Relaxed structures: Sc2FeIn

Films of Sc2FeIn with (110) faces were cut to different thicknesses. Each has the bulk's composition, and bare surfaces. Indices refer to the conventional cell of the ordered crystal (P4/mmm). The in-plane lattice was held at the bulk's, and all atoms relaxed.

Sc2FeIn (P4/mmm), relaxed in PBEsol (GPAW):
{"group": "P4/mmm", "cell": {"a": 3.164, "c": 7.205}, "sites": [["Fe", "1c", 0.5, 0.5, 0], ["In", "1d", 0.5, 0.5, 0.5], ["Sc", "2g", 0, 0, 0.2034]]}

The (110) surface of Sc2FeIn (P4/mmm), 4.5 Å film, relaxed in r2SCAN (VASP):
8
Lattice="7.188 0 0 0 4.5533 0 0 0 15.2468" pbc="T T F"
Sc 1.625 2.277 6.328
Sc 5.563 2.277 6.328
In 3.594 0 6.514
Fe 0 0 7.32
Fe 0 2.277 7.927
In 3.594 2.277 8.732
Sc 1.625 0 8.919
Sc 5.563 0 8.919

The (110) surface of Sc2FeIn (P4/mmm), 4.5 Å film, relaxed in PBEsol (GPAW):
8
Lattice="7.2067 0 0 0 4.4738 0 0 0 15.2468" pbc="T T F"
Sc 1.625 2.237 6.34
Sc 5.582 2.237 6.34
In 3.603 0 6.54
Fe 0 0 7.301
Fe 0 2.237 7.946
In 3.603 2.237 8.707
Sc 1.625 0 8.907
Sc 5.582 0 8.907

The (110) surface of Sc2FeIn (P4/mmm), 6.7 Å film, spin-polarized, relaxed in r2SCAN (VASP):
12
Lattice="7.188 0 0 0 4.5533 0 0 0 17.4937" pbc="T T F"
In 3.594 0 6.274
Sc 1.572 2.277 6.34
Sc 5.616 2.277 6.34
Fe 0 0 6.825
Sc 1.693 0 8.747
Sc 5.495 0 8.747
Fe 0 2.277 8.747
In 3.594 2.277 8.747
Fe 0 0 10.668
In 3.594 0 11.22
Sc 1.572 2.277 11.154
Sc 5.616 2.277 11.154

The (110) surface of Sc2FeIn (P4/mmm), 6.7 Å film, spin-polarized, relaxed in PBEsol (GPAW):
12
Lattice="7.2067 0 0 0 4.4738 0 0 0 17.4937" pbc="T T F"
In 3.603 0 6.386
Sc 1.518 2.237 6.429
Sc 5.689 2.237 6.429
Fe 0 0 6.8
Sc 1.551 0 8.747
Sc 5.656 0 8.747
Fe 0 2.237 8.747
In 3.603 2.237 8.747
Fe 0 0 10.693
In 3.603 0 11.108
Sc 1.518 2.237 11.064
Sc 5.689 2.237 11.064

The (110) surface of Sc2FeIn (P4/mmm), 9.0 Å film, relaxed in r2SCAN (VASP) (doubtful):
16
Lattice="7.188 0 0 0 4.5533 0 0 0 19.7405" pbc="T T F"
In 3.594 0 6.37
Sc 1.489 2.277 6.409
Sc 5.699 2.277 6.409
Fe 0 0 6.697
In 3.594 2.277 8.634
Sc 1.477 0 8.727
Sc 5.711 0 8.727
Fe 0 2.277 8.705
Fe 0 0 11.035
Sc 1.477 2.277 11.013
Sc 5.711 2.277 11.013
In 3.594 0 11.107
Fe 0 2.277 13.043
Sc 1.489 0 13.332
Sc 5.699 0 13.332
In 3.594 2.277 13.371

The (110) surface of Sc2FeIn (P4/mmm), 9.0 Å film, relaxed in PBEsol (GPAW) (doubtful):
16
Lattice="7.2067 0 0 0 4.4738 0 0 0 19.7405" pbc="T T F"
In 3.603 0 6.439
Sc 1.476 2.237 6.464
Sc 5.731 2.237 6.464
Fe 0 0 6.781
Fe 0 2.237 8.708
In 3.603 2.237 8.654
Sc 1.481 0 8.756
Sc 5.726 0 8.756
Fe 0 0 11.032
Sc 1.481 2.237 10.985
Sc 5.726 2.237 10.985
In 3.603 0 11.087
Fe 0 2.237 12.96
Sc 1.476 0 13.277
Sc 5.731 0 13.277
In 3.603 2.237 13.302
